Relaxed structures: W(110) on Ti-ended Ti2SnC(0001) (211 MAX structure)

The metal film is strained to fit the substrate, and the learned potential PET-MAD placed it. DFT then relaxed the substrate's upper half and the film's two nearest planes, with the rest of the film rigid.

The substrate's slab alone (10 C, 10 Sn and 20 Ti atoms), relaxed in r2SCAN+rVV10:
40
Lattice="4.7342 2.7333 0 -1.5781 8.1998 0 0 0 31.7874" pbc="T T F"
Sn 0.005 1.819 5.5
Sn 1.583 4.552 5.5
Sn 0.005 7.286 5.5
Sn 3.161 7.286 5.5
Sn 1.583 10.019 5.5
Ti 1.578 0.911 7.999
Ti 0 3.644 7.999
Ti 3.156 3.644 7.999
Ti 1.578 6.378 7.999
Ti 3.156 9.111 7.999
C 0 0 9.098
C 1.578 2.733 9.098
C 0 5.467 9.098
C 3.156 5.467 9.098
C 1.578 8.2 9.098
Ti 0 1.822 10.214
Ti 3.156 1.822 10.214
Ti 1.578 4.556 10.214
Ti 0 7.289 10.214
Ti 3.156 7.289 10.214
Sn 1.578 0.911 12.525
Sn 0 3.644 12.525
Sn 3.156 3.644 12.525
Sn 1.578 6.378 12.525
Sn 3.156 9.111 12.525
Ti 0 1.822 14.842
Ti 3.156 1.822 14.842
Ti 1.578 4.555 14.842
Ti 0 7.288 14.842
Ti 3.156 7.288 14.842
C 0 0 15.992
C 1.578 2.733 15.992
C 0 5.466 15.992
C 3.156 5.467 15.992
C 1.578 8.2 15.992
Ti 1.578 0.911 17.037
Ti 0 3.644 17.037
Ti 3.156 3.644 17.037
Ti 1.578 6.378 17.037
Ti 3.156 9.111 17.037

The strained film alone (24 W atoms), relaxed in r2SCAN+rVV10:
24
Lattice="4.7342 2.7333 0 -1.5781 8.1998 0 0 0 31.7874" pbc="T T F"
W 1.771 2.848 19.36
W 4.138 4.214 19.36
W -0.333 4.67 19.36
W 2.034 6.037 19.36
W -0.07 7.859 19.36
W 2.297 9.225 19.36
W 1.639 1.252 21.501
W 4.006 2.619 21.501
W -0.465 3.075 21.501
W 1.902 4.441 21.501
W -0.202 6.263 21.501
W 2.165 7.63 21.501
W 1.771 2.847 23.736
W 4.138 4.213 23.736
W -0.334 4.669 23.736
W 2.034 6.036 23.736
W -0.071 7.858 23.736
W 2.297 9.224 23.736
W 1.639 1.252 25.972
W 4.006 2.619 25.972
W -0.465 3.074 25.972
W 1.902 4.441 25.972
W -0.202 6.263 25.972
W 2.165 7.63 25.972
